Relaxed surfaces of InAl3As4 (P-43m)

Miller indices refer to the conventional cell with roughly a = 5.8 Å. A slab's termination, or an adsorbate's site, needn't be the most stable one. Unless it was free, the lattice is the bulk crystal's, which may come from another functional.

A (211) slab (15 Al, 20 As and 5 In atoms), relaxed in r2SCAN with the first 16 atoms held:
40
Lattice="8.1742 0 0 0 10.0113 0 0 0 24.9586" pbc="T T F"
Al 2.044 0 10.71
Al 6.131 0 10.71
As 2.13 2.468 10.66
As 6.045 2.468 10.66
In 0 3.337 11.889
Al 4.087 3.337 11.889
As 0 5.945 11.889
As 4.087 5.805 11.989
As 1.957 9.142 13.02
As 6.217 9.142 13.02
Al 2.044 6.674 13.069
Al 6.131 6.674 13.069
Al 0 0 14.249
In 4.087 0 14.249
As 4.087 2.608 14.249
As 0 2.468 14.348
As 0 3.008 6.852
As 4.087 2.769 7.009
In 0 0.731 7.77
As 1.913 6.033 8.071
As 6.261 6.033 8.071
Al 2.064 3.636 8.194
Al 6.11 3.636 8.194
Al 4.087 1.533 8.959
In 4.087 6.456 9.385
Al 0 6.499 9.455
As 4.087 9.245 9.575
As 0 9.066 9.669
Al 2.123 3.386 15.449
Al 6.052 3.386 15.449
As 1.905 5.858 15.428
As 6.269 5.858 15.428
Al 4.087 6.64 15.926
As 0 9.325 16.656
As 4.087 8.95 16.779
Al 2.142 0.401 17.122
Al 6.032 0.401 17.122
In 0 6.483 17.561
As 2.819 2.609 17.756
As 5.355 2.609 17.756
